Relaxed structures: P-3m1 Ag2F(01-11) on C2/m Zn2V2O7(110)

4 cells of Ag2F(01-11) on 3 of Zn2V2O7(110), with [1-213] along [1-12]; the film is strained by +4.9% and +0.5% in the plane and −3.7% along its normal. The learned potential PET-MAD placed the film on the substrate, for up to three pairs of terminations. DFT then relaxed up to 6 Å on each side of the interface, with the rest of the substrate held and the rest of the film rigid, and the same atoms of each slab alone.

The strained slab of P-3m1 Ag2F(01-11) alone (40 Ag and 20 F atoms), relaxed in r2SCAN+rVV10:
60
Lattice="4.1871 5.263 0 -10.7157 5.263 0 0 0 22.4" pbc="T T F"
F 1.878 2.78 6.574
F -0.805 4.085 6.576
Ag 1.498 5.246 6.589
F -3.482 5.403 6.575
Ag -1.181 6.557 6.589
F -6.163 6.713 6.575
Ag -3.861 7.871 6.589
Ag -6.538 9.189 6.589
Ag -0.245 1.548 6.731
Ag -2.928 2.862 6.731
Ag -5.606 4.176 6.731
Ag -8.286 5.489 6.733
Ag 2.304 3.542 8.827
Ag -0.374 4.857 8.826
Ag -3.054 6.171 8.827
Ag -5.733 7.487 8.825
Ag -2.124 1.165 8.999
F 0.075 2.394 8.962
Ag -4.804 2.479 8.998
F -2.604 3.71 8.962
Ag -7.483 3.794 8.999
F -5.283 5.024 8.962
Ag -10.161 5.111 8.998
F -7.963 6.343 8.961
Ag 0.427 3.153 11.117
Ag -2.252 4.469 11.117
Ag -4.931 5.785 11.117
Ag -7.61 7.101 11.117
F -1.769 1.945 11.201
F -4.448 3.261 11.201
F -7.127 4.576 11.201
F -9.805 5.892 11.201
Ag 2.891 4.683 11.291
Ag 0.212 5.999 11.291
Ag -2.467 7.315 11.291
Ag -5.146 8.631 11.291
Ag -1.431 2.707 13.386
Ag -4.11 4.022 13.386
Ag -6.789 5.338 13.386
Ag -9.468 6.654 13.386
F 3.238 5.416 13.453
F 0.56 6.731 13.453
F -2.119 8.047 13.453
F -4.798 9.363 13.453
Ag 1.021 4.286 13.574
Ag -1.658 5.602 13.574
Ag -4.337 6.917 13.574
Ag -7.016 8.233 13.574
Ag -0.601 1.015 15.672
Ag -3.28 2.331 15.672
Ag -5.959 3.646 15.672
Ag -8.637 4.962 15.672
Ag 1.859 2.595 15.799
Ag -0.82 3.911 15.799
Ag -3.499 5.227 15.799
Ag -6.178 6.542 15.799
F 1.402 5.06 15.871
F -1.277 6.375 15.871
F -3.955 7.691 15.871
F -6.634 9.007 15.871
